Relaxed structures from a DFT study of a single Cu adatom on Cu(111) with a quarter monolayer of I

They can include metastable forms and reference structures, such as a clean host or a free molecule. Learned potentials proposed many of the starting structures, and made any amorphous part.

A clean slab (Cu64I4), relaxed in r2SCAN+rVV10 with the first 32 atoms held:
68
Lattice="10.0709 0 0 5.0354 8.7217 0 0 0 23.6" pbc="T T F"
Cu 1.259 0.727 2
Cu 3.777 0.727 2
Cu 6.294 0.727 2
Cu 8.812 0.727 2
Cu 2.518 2.907 2
Cu 5.035 2.907 2
Cu 7.553 2.907 2
Cu 10.071 2.907 2
Cu 3.777 5.088 2
Cu 6.294 5.088 2
Cu 8.812 5.088 2
Cu 11.33 5.088 2
Cu 5.035 7.268 2
Cu 7.553 7.268 2
Cu 10.071 7.268 2
Cu 12.589 7.268 2
Cu 2.518 1.454 4.056
Cu 5.035 1.454 4.056
Cu 7.553 1.454 4.056
Cu 10.071 1.454 4.056
Cu 3.777 3.634 4.056
Cu 6.294 3.634 4.056
Cu 8.812 3.634 4.056
Cu 11.33 3.634 4.056
Cu 5.035 5.814 4.056
Cu 7.553 5.814 4.056
Cu 10.071 5.814 4.056
Cu 12.589 5.814 4.056
Cu 6.294 7.995 4.056
Cu 8.812 7.995 4.056
Cu 11.33 7.995 4.056
Cu 13.848 7.995 4.056
Cu 0 0 6.144
Cu 2.518 0.005 6.085
Cu 5.035 0 6.144
Cu 7.553 0.005 6.085
Cu 1.263 2.178 6.085
Cu 3.773 2.178 6.085
Cu 6.298 2.178 6.085
Cu 8.808 2.178 6.085
Cu 2.518 4.361 6.144
Cu 5.035 4.365 6.085
Cu 7.553 4.361 6.144
Cu 10.071 4.365 6.085
Cu 3.781 6.539 6.085
Cu 6.29 6.539 6.085
Cu 8.816 6.539 6.085
Cu 11.326 6.539 6.085
Cu 1.249 0.721 8.15
Cu 3.787 0.721 8.15
Cu 6.284 0.721 8.15
Cu 8.822 0.721 8.15
Cu 2.518 2.919 8.15
Cu 5.035 2.907 8.069
Cu 7.553 2.919 8.15
Cu 10.071 2.907 8.069
Cu 3.766 5.082 8.15
Cu 6.304 5.082 8.15
Cu 8.802 5.082 8.15
Cu 11.34 5.082 8.15
Cu 5.035 7.28 8.15
Cu 7.553 7.268 8.069
Cu 10.071 7.28 8.15
Cu 12.589 7.268 8.069
I 2.518 1.454 10.376
I 7.553 1.454 10.376
I 5.035 5.814 10.376
I 10.071 5.814 10.376

A clean slab (Cu64I4), relaxed in PBEsol with the first 32 atoms held:
68
Lattice="10.08 0 0 5.04 8.7295 0 0 0 23.6212" pbc="T T F"
Cu 1.26 0.727 2.002
Cu 3.78 0.727 2.002
Cu 6.3 0.727 2.002
Cu 8.82 0.727 2.002
Cu 2.52 2.91 2.002
Cu 5.04 2.91 2.002
Cu 7.56 2.91 2.002
Cu 10.08 2.91 2.002
Cu 3.78 5.092 2.002
Cu 6.3 5.092 2.002
Cu 8.82 5.092 2.002
Cu 11.34 5.092 2.002
Cu 5.04 7.274 2.002
Cu 7.56 7.274 2.002
Cu 10.08 7.274 2.002
Cu 12.6 7.274 2.002
Cu 2.52 1.455 4.059
Cu 5.04 1.455 4.059
Cu 7.56 1.455 4.059
Cu 10.08 1.455 4.059
Cu 3.78 3.637 4.059
Cu 6.3 3.637 4.059
Cu 8.82 3.637 4.059
Cu 11.34 3.637 4.059
Cu 5.04 5.82 4.059
Cu 7.56 5.82 4.059
Cu 10.08 5.82 4.059
Cu 12.6 5.82 4.059
Cu 6.3 8.002 4.059
Cu 8.82 8.002 4.059
Cu 11.34 8.002 4.059
Cu 13.86 8.002 4.059
Cu 0 0 6.146
Cu 2.52 0.004 6.09
Cu 5.04 0 6.146
Cu 7.56 0.004 6.09
Cu 1.264 2.18 6.09
Cu 3.776 2.18 6.09
Cu 6.304 2.18 6.09
Cu 8.816 2.18 6.09
Cu 2.52 4.365 6.146
Cu 5.04 4.369 6.09
Cu 7.56 4.365 6.146
Cu 10.08 4.369 6.09
Cu 3.784 6.545 6.09
Cu 6.296 6.545 6.09
Cu 8.824 6.545 6.09
Cu 11.336 6.545 6.09
Cu 5.04 2.91 8.077
Cu 10.08 2.91 8.077
Cu 7.56 7.274 8.077
Cu 12.6 7.274 8.077
Cu 1.248 0.721 8.154
Cu 3.792 0.721 8.154
Cu 6.288 0.721 8.154
Cu 8.832 0.721 8.154
Cu 2.52 2.923 8.154
Cu 7.56 2.923 8.154
Cu 3.768 5.085 8.154
Cu 6.312 5.085 8.154
Cu 8.808 5.085 8.154
Cu 11.352 5.085 8.154
Cu 5.04 7.288 8.154
Cu 10.08 7.288 8.154
I 2.52 1.455 10.344
I 7.56 1.455 10.344
I 5.04 5.82 10.344
I 10.08 5.82 10.344

A clean slab (Cu64I4), relaxed in RPBE with the first 32 atoms held:
68
Lattice="10.3891 0 0 5.1946 8.9972 0 0 0 24.3458" pbc="T T F"
Cu 1.299 0.75 2.063
Cu 3.896 0.75 2.063
Cu 6.493 0.75 2.063
Cu 9.091 0.75 2.063
Cu 2.597 2.999 2.063
Cu 5.195 2.999 2.063
Cu 7.792 2.999 2.063
Cu 10.389 2.999 2.063
Cu 3.896 5.248 2.063
Cu 6.493 5.248 2.063
Cu 9.091 5.248 2.063
Cu 11.688 5.248 2.063
Cu 5.195 7.498 2.063
Cu 7.792 7.498 2.063
Cu 10.389 7.498 2.063
Cu 12.986 7.498 2.063
Cu 2.597 1.5 4.184
Cu 5.195 1.5 4.184
Cu 7.792 1.5 4.184
Cu 10.389 1.5 4.184
Cu 3.896 3.749 4.184
Cu 6.493 3.749 4.184
Cu 9.091 3.749 4.184
Cu 11.688 3.749 4.184
Cu 5.195 5.998 4.184
Cu 7.792 5.998 4.184
Cu 10.389 5.998 4.184
Cu 12.986 5.998 4.184
Cu 6.493 8.247 4.184
Cu 9.091 8.247 4.184
Cu 11.688 8.247 4.184
Cu 14.285 8.247 4.184
Cu 0 0 6.34
Cu 2.597 0.008 6.27
Cu 5.195 0 6.34
Cu 7.792 0.008 6.27
Cu 1.305 2.245 6.27
Cu 3.889 2.245 6.27
Cu 6.5 2.245 6.27
Cu 9.084 2.245 6.27
Cu 2.597 4.499 6.34
Cu 5.195 4.506 6.27
Cu 7.792 4.499 6.34
Cu 10.389 4.506 6.27
Cu 3.903 6.744 6.27
Cu 6.487 6.744 6.27
Cu 9.097 6.744 6.27
Cu 11.681 6.744 6.27
Cu 5.195 2.999 8.299
Cu 10.389 2.999 8.299
Cu 7.792 7.498 8.299
Cu 12.986 7.498 8.299
Cu 1.289 0.744 8.403
Cu 3.906 0.744 8.403
Cu 6.483 0.744 8.403
Cu 9.101 0.744 8.403
Cu 2.597 3.01 8.403
Cu 7.792 3.01 8.403
Cu 3.886 5.243 8.403
Cu 6.503 5.243 8.403
Cu 9.081 5.243 8.403
Cu 11.698 5.243 8.403
Cu 5.195 7.509 8.403
Cu 10.389 7.509 8.403
I 2.597 1.5 10.676
I 7.792 1.5 10.676
I 5.195 5.998 10.676
I 10.389 5.998 10.676
